Relaxed structures from a DFT study of the Σ41 (910)[001] symmetric tilt grain boundary in bcc Nb

They can include metastable forms and reference structures, such as a clean host or a free molecule. Learned potentials proposed many of the starting structures, and made any amorphous part.

One form of the boundary (Nb72), relaxed in r2SCAN:
72
Lattice="3.3034 0 0 -1.6517 14.9569 0 0 0 26.4076" pbc="T T T"
Nb 2.478 4.841 0.446
Nb -0.826 8.146 0.477
Nb -0.826 11.444 0.497
Nb 2.478 1.44 0.819
Nb 0.826 3.351 2.12
Nb 0.826 6.558 2.12
Nb 0.826 9.883 2.12
Nb 0.826 13.255 2.12
Nb 2.478 1.44 3.422
Nb -0.826 11.444 3.744
Nb 2.478 4.841 3.794
Nb -0.826 8.146 3.763
Nb -0.826 14.543 4.423
Nb 0.826 2.974 5.255
Nb 0.826 6.281 5.436
Nb 0.826 9.586 5.407
Nb 0.826 12.808 5.67
Nb 2.478 1.082 6.472
Nb 2.478 4.375 7.034
Nb -0.826 7.707 7.08
Nb -0.826 10.996 7.12
Nb -0.826 14.229 7.699
Nb 0.826 2.518 8.47
Nb 0.826 5.818 8.726
Nb 0.826 9.139 8.718
Nb 0.826 12.439 8.974
Nb 2.478 0.728 9.745
Nb 2.478 3.961 10.325
Nb 2.478 7.249 10.365
Nb -0.826 10.582 10.41
Nb -0.826 13.875 10.973
Nb 0.826 2.149 11.774
Nb 0.826 5.371 12.037
Nb 0.826 8.676 12.008
Nb 0.826 11.983 12.189
Nb 2.478 0.414 13.021
Nb -0.826 10.116 13.65
Nb 2.478 3.512 13.701
Nb 2.478 6.811 13.681
Nb -0.826 13.517 14.022
Nb 0.826 1.702 15.324
Nb 0.826 5.074 15.324
Nb 0.826 8.399 15.324
Nb 0.826 11.606 15.324
Nb -0.826 13.517 16.626
Nb 2.478 3.512 16.947
Nb 2.478 6.811 16.967
Nb -0.826 10.116 16.998
Nb 2.478 0.414 17.627
Nb 0.826 11.983 18.459
Nb 0.826 5.371 18.611
Nb 0.826 8.676 18.64
Nb 0.826 2.149 18.874
Nb -0.826 13.875 19.675
Nb -0.826 10.582 20.238
Nb 2.478 3.961 20.323
Nb 2.478 7.249 20.283
Nb 2.478 0.728 20.903
Nb 0.826 12.439 21.674
Nb 0.826 5.818 21.922
Nb 0.826 9.139 21.93
Nb 0.826 2.518 22.178
Nb -0.826 14.229 22.949
Nb -0.826 10.996 23.528
Nb 2.478 4.375 23.614
Nb -0.826 7.707 23.568
Nb 2.478 1.082 24.176
Nb 0.826 12.808 24.978
Nb 0.826 6.281 25.212
Nb 0.826 9.586 25.241
Nb 0.826 2.974 25.393
Nb -0.826 14.543 26.225

One form of the boundary (Nb70), relaxed in r2SCAN:
70
Lattice="3.3034 0 0 -1.6517 14.9569 0 0 0 25.7587" pbc="T T T"
Nb 0.9 7.934 0.229
Nb 0.908 11.277 0.207
Nb 0.958 4.56 0.335
Nb 0.984 1.204 1.014
Nb 2.539 6.44 1.823
Nb -0.771 13.129 1.818
Nb -0.785 9.811 1.858
Nb 2.663 2.99 2.15
Nb 0.826 4.917 3.467
Nb 0.826 8.183 3.467
Nb 0.826 11.565 3.467
Nb 0.826 14.932 3.467
Nb 2.292 2.99 4.784
Nb 2.416 6.44 5.111
Nb -0.867 9.811 5.075
Nb -0.881 13.129 5.116
Nb 0.667 1.204 5.92
Nb 0.694 4.56 6.599
Nb 0.751 7.934 6.705
Nb 0.743 11.277 6.726
Nb 0.701 14.442 7.182
Nb 2.323 2.707 7.924
Nb 2.372 6.014 8.293
Nb -0.918 9.388 8.315
Nb -0.949 12.661 8.553
Nb 0.678 0.898 9.249
Nb 0.703 4.124 9.815
Nb 0.73 7.478 9.906
Nb 0.703 10.833 9.998
Nb 0.678 14.059 10.564
Nb 2.354 2.296 11.26
Nb 2.386 5.569 11.498
Nb -0.932 8.943 11.52
Nb -0.98 12.25 11.889
Nb 0.701 0.515 12.631
Nb 0.743 3.679 13.087
Nb 0.751 7.023 13.108
Nb 0.694 10.397 13.214
Nb 0.667 13.753 13.893
Nb 2.422 1.828 14.697
Nb 2.437 5.146 14.737
Nb -0.887 8.516 14.702
Nb -1.011 11.967 15.029
Nb 0.826 0.025 16.346
Nb 0.826 3.391 16.346
Nb 0.826 6.774 16.346
Nb 0.826 10.04 16.346
Nb -0.641 11.967 17.663
Nb 2.533 1.828 17.995
Nb 2.519 5.146 17.955
Nb -0.764 8.516 17.99
Nb 0.984 13.753 18.799
Nb 0.958 10.397 19.478
Nb 0.908 3.679 19.606
Nb 0.9 7.023 19.584
Nb 0.95 0.515 20.062
Nb -0.672 12.25 20.804
Nb 2.569 5.569 21.195
Nb -0.72 8.943 21.172
Nb 2.601 2.296 21.433
Nb 0.974 14.059 22.128
Nb 0.949 10.833 22.695
Nb 0.922 7.478 22.786
Nb 0.949 4.124 22.877
Nb 0.974 0.898 23.443
Nb -0.702 12.661 24.139
Nb 2.583 6.014 24.399
Nb -0.734 9.388 24.377
Nb 2.632 2.707 24.768
Nb 0.95 14.442 25.51

One form of the boundary (Nb74), relaxed in r2SCAN:
74
Lattice="3.3034 0 0 -1.6517 14.9569 0 0 0 27.1065" pbc="T T T"
Nb -0.811 11.129 0.302
Nb 2.49 4.662 0.439
Nb -0.816 7.912 0.446
Nb 2.499 1.365 0.743
Nb 0.846 12.866 1.609
Nb 0.836 3.246 2.137
Nb 0.832 6.502 2.132
Nb 0.833 9.744 2.169
Nb -0.801 14.775 2.541
Nb 2.479 1.744 3.812
Nb 2.479 4.933 3.813
Nb -0.824 8.202 3.813
Nb -0.825 11.542 3.811
Nb -0.849 14.747 5.061
Nb 0.818 3.236 5.486
Nb 0.822 6.494 5.495
Nb 0.821 9.735 5.458
Nb 0.808 12.851 6.018
Nb 2.458 1.346 6.869
Nb 2.468 4.648 7.186
Nb -0.833 7.899 7.181
Nb -0.839 11.115 7.326
Nb -0.848 14.377 8.014
Nb 0.808 2.751 8.699
Nb 0.815 6.051 8.896
Nb 0.814 9.306 8.894
Nb 0.806 12.548 9.26
Nb 2.456 0.898 9.989
Nb 2.462 4.201 10.501
Nb 2.466 7.472 10.59
Nb -0.842 10.743 10.677
Nb -0.848 14.048 11.181
Nb 0.806 2.398 11.915
Nb 0.814 5.637 12.287
Nb 0.814 8.891 12.284
Nb 0.807 12.192 12.473
Nb 2.454 0.571 13.153
Nb 2.463 3.828 13.855
Nb 2.468 7.045 13.999
Nb -0.838 10.295 13.992
Nb -0.847 13.592 14.296
Nb 0.806 2.091 15.163
Nb 0.818 5.213 15.722
Nb 0.82 8.455 15.685
Nb 0.816 11.711 15.69
Nb 2.453 0.182 16.094
Nb 2.476 3.414 17.364
Nb 2.476 6.755 17.366
Nb -0.827 10.024 17.366
Nb -0.827 13.213 17.365
Nb 2.5 0.21 18.615
Nb 0.831 5.222 19.011
Nb 0.829 8.463 19.048
Nb 0.834 11.721 19.039
Nb 0.844 2.106 19.572
Nb -0.806 13.611 20.423
Nb 2.485 7.057 20.735
Nb -0.816 10.309 20.74
Nb 2.491 3.842 20.879
Nb 2.5 0.58 21.567
Nb 0.843 12.206 22.252
Nb 0.837 5.65 22.447
Nb 0.837 8.906 22.449
Nb 0.845 2.408 22.813
Nb -0.804 14.059 23.542
Nb -0.814 7.485 24.143
Nb -0.81 10.756 24.055
Nb 2.493 4.214 24.23
Nb 2.5 0.909 24.734
Nb 0.846 12.558 25.468
Nb 0.838 6.066 25.837
Nb 0.838 9.32 25.841
Nb 0.845 2.765 26.027
Nb -0.802 14.386 26.707

One form of the boundary (Nb76), relaxed in r2SCAN:
76
Lattice="3.3034 0 0 -1.6517 14.9569 0 0 0 27.9252" pbc="T T T"
Nb 2.391 1.613 0.623
Nb 2.423 4.933 0.585
Nb -0.884 8.177 0.568
Nb 0.607 13.029 0.981
Nb 0.826 0.055 2.244
Nb 0.826 3.331 2.244
Nb 0.826 6.649 2.244
Nb 0.826 9.965 2.244
Nb 1.045 13.029 3.507
Nb 2.565 1.613 3.865
Nb 2.532 4.933 3.903
Nb -0.768 8.177 3.921
Nb -0.641 11.214 4.62
Nb -0.643 14.651 5.273
Nb 0.944 3.083 5.51
Nb 0.921 6.358 5.626
Nb 0.966 9.497 5.95
Nb 1.031 12.748 6.545
Nb 2.653 1.16 6.985
Nb 2.62 4.496 7.236
Nb -0.696 7.708 7.486
Nb -0.643 10.915 7.907
Nb -0.631 14.209 8.364
Nb 1.008 2.617 8.706
Nb 0.975 5.876 9.059
Nb 0.975 9.081 9.392
Nb 1.008 12.34 9.745
Nb 2.672 0.748 10.087
Nb 2.66 4.042 10.544
Nb -0.696 7.249 10.964
Nb -0.683 10.461 11.215
Nb -0.65 13.797 11.466
Nb 1.031 2.209 11.906
Nb 0.966 5.46 12.501
Nb 0.921 8.599 12.825
Nb 0.944 11.874 12.94
Nb 2.66 0.306 13.178
Nb 2.663 3.743 13.831
Nb 2.535 6.78 14.53
Nb -0.771 10.023 14.548
Nb -0.739 13.343 14.586
Nb 1.045 1.928 14.944
Nb 0.826 4.992 16.207
Nb 0.826 8.308 16.207
Nb 0.826 11.626 16.207
Nb 0.826 14.901 16.207
Nb 0.607 1.928 17.469
Nb -0.913 13.343 17.828
Nb 2.42 6.78 17.883
Nb -0.881 10.023 17.866
Nb 2.292 3.743 18.582
Nb 2.295 0.306 19.236
Nb 0.707 11.874 19.473
Nb 0.731 8.599 19.589
Nb 0.686 5.46 19.912
Nb 0.621 2.209 20.508
Nb -1.002 13.797 20.947
Nb -0.969 10.461 21.198
Nb 2.348 7.249 21.449
Nb 2.295 4.042 21.869
Nb 2.283 0.748 22.326
Nb 0.644 12.34 22.669
Nb 0.677 9.081 23.021
Nb 0.677 5.876 23.355
Nb 0.644 2.617 23.707
Nb -1.02 14.209 24.05
Nb -1.008 10.915 24.507
Nb 2.348 7.708 24.927
Nb 2.335 4.496 25.178
Nb 2.302 1.16 25.429
Nb 0.621 12.748 25.868
Nb 0.686 9.497 26.464
Nb 0.731 6.358 26.787
Nb 0.707 3.083 26.903
Nb -1.009 14.651 27.141
Nb -1.011 11.214 27.794

The cleaved cell (Nb72), relaxed in r2SCAN:
72
Lattice="3.3034 0 0 -1.6517 14.9569 0 0 0 39.4076" pbc="T T F"
Nb 2.371 1.559 7.004
Nb 2.377 4.654 7.431
Nb 2.385 7.955 7.668
Nb -0.916 11.349 7.851
Nb -0.931 14.687 8.076
Nb 0.724 2.892 8.742
Nb 0.731 6.178 9
Nb 0.735 9.5 9.155
Nb 0.726 12.823 9.417
Nb 2.371 1.104 10.074
Nb 2.381 4.386 10.537
Nb 2.387 7.68 10.72
Nb -0.92 10.97 10.872
Nb -0.935 14.239 11.357
Nb 0.723 2.528 12.074
Nb 0.736 5.799 12.372
Nb 0.737 9.116 12.456
Nb 0.719 12.448 12.694
Nb 2.362 0.734 13.371
Nb 2.39 3.954 13.921
Nb 2.399 7.232 14.013
Nb -0.917 10.57 14.106
Nb -0.951 13.876 14.641
Nb 0.732 2.167 15.385
Nb 0.76 5.367 15.676
Nb 0.761 8.666 15.692
Nb 0.718 11.993 15.879
Nb 2.357 0.434 16.662
Nb -0.878 10.136 17.329
Nb 2.432 3.513 17.355
Nb 2.443 6.808 17.352
Nb -0.964 13.567 17.716
Nb 0.824 1.725 19.007
Nb 0.824 5.075 18.986
Nb 0.825 8.407 18.972
Nb 0.825 11.637 18.99
Nb -0.687 13.557 20.313
Nb 2.52 3.517 20.631
Nb 2.51 6.807 20.632
Nb -0.775 10.127 20.65
Nb 2.599 0.44 21.36
Nb 0.939 12.012 22.107
Nb 0.888 5.359 22.284
Nb 0.892 8.663 22.274
Nb 0.922 2.168 22.617
Nb -0.694 13.889 23.376
Nb -0.727 10.579 23.84
Nb -0.751 7.243 23.933
Nb 2.564 3.974 24.064
Nb 2.598 0.763 24.655
Nb 0.939 12.466 25.31
Nb 0.913 9.134 25.545
Nb 0.906 5.814 25.627
Nb 0.924 2.566 25.98
Nb -0.717 14.296 26.638
Nb -0.734 11.015 27.042
Nb -0.748 7.687 27.189
Nb 2.558 4.387 27.368
Nb 2.574 1.143 27.978
Nb 0.919 12.845 28.548
Nb 0.905 9.569 28.804
Nb 0.899 6.275 28.96
Nb 0.907 2.983 29.316
Nb -0.735 14.704 29.943
Nb -0.742 11.397 30.33
Nb -0.752 8.067 30.524
Nb 2.552 4.763 30.703
Nb 2.562 1.599 31.288
Nb 0.914 13.28 31.563
Nb 0.902 9.854 31.836
Nb 0.896 6.52 32.06
Nb 0.903 3.419 32.404

The cleaved cell (Nb72), relaxed in r2SCAN:
72
Lattice="3.3034 0 0 -1.6517 14.9569 0 0 0 39.4076" pbc="T T F"
Nb 0.916 13.224 6.792
Nb 2.563 1.501 7.3
Nb 2.553 4.754 7.75
Nb -0.741 11.401 7.939
Nb -0.753 8.045 7.954
Nb -0.737 14.613 8.473
Nb 0.907 2.932 8.984
Nb 0.901 6.213 9.327
Nb 0.906 9.531 9.437
Nb 0.916 12.814 9.818
Nb 2.565 1.105 10.362
Nb 2.555 4.372 10.835
Nb -0.749 7.677 11.022
Nb -0.738 10.967 11.221
Nb -0.729 14.24 11.752
Nb 0.912 2.534 12.367
Nb 0.902 5.798 12.68
Nb 0.908 9.114 12.75
Nb 0.925 12.434 13.031
Nb 2.579 0.733 13.684
Nb 2.553 3.956 14.218
Nb -0.756 7.224 14.324
Nb -0.74 10.552 14.44
Nb -0.713 13.871 14.981
Nb 0.908 2.164 15.69
Nb 0.884 5.353 15.989
Nb 0.885 8.645 16.005
Nb 0.922 11.97 16.212
Nb 2.582 0.432 16.99
Nb 2.517 3.509 17.669
Nb 2.509 6.804 17.661
Nb -0.783 10.125 17.653
Nb -0.709 13.549 18.028
Nb 0.825 1.72 19.327
Nb 0.828 5.081 19.286
Nb 0.825 8.411 19.291
Nb 0.819 11.645 19.33
Nb -0.958 13.577 20.628
Nb 2.438 3.525 20.946
Nb 2.45 6.825 20.932
Nb -0.874 10.151 20.982
Nb 2.365 0.446 21.689
Nb 0.725 12.036 22.461
Nb 0.772 5.375 22.585
Nb 0.77 8.695 22.587
Nb 0.739 2.176 22.919
Nb -0.944 13.895 23.724
Nb 2.417 7.248 24.221
Nb -0.908 10.605 24.189
Nb 2.403 3.977 24.351
Nb 2.37 0.758 24.964
Nb 0.727 12.474 25.687
Nb 0.759 9.15 25.843
Nb 0.761 5.826 25.901
Nb 0.738 2.556 26.268
Nb -0.923 14.301 27.032
Nb 2.421 7.698 27.453
Nb -0.9 11.037 27.451
Nb 2.409 4.392 27.636
Nb 2.389 1.15 28.256
Nb 0.739 12.87 28.98
Nb 0.771 9.545 29.078
Nb 0.773 6.245 29.213
Nb 0.753 2.956 29.562
Nb -0.917 14.702 30.252
Nb -0.87 8.068 30.738
Nb -0.889 11.349 30.714
Nb 2.42 4.75 30.972
Nb 2.398 1.545 31.516
Nb 0.789 9.792 32.124
Nb 0.788 6.555 32.294
Nb 0.763 3.344 32.616
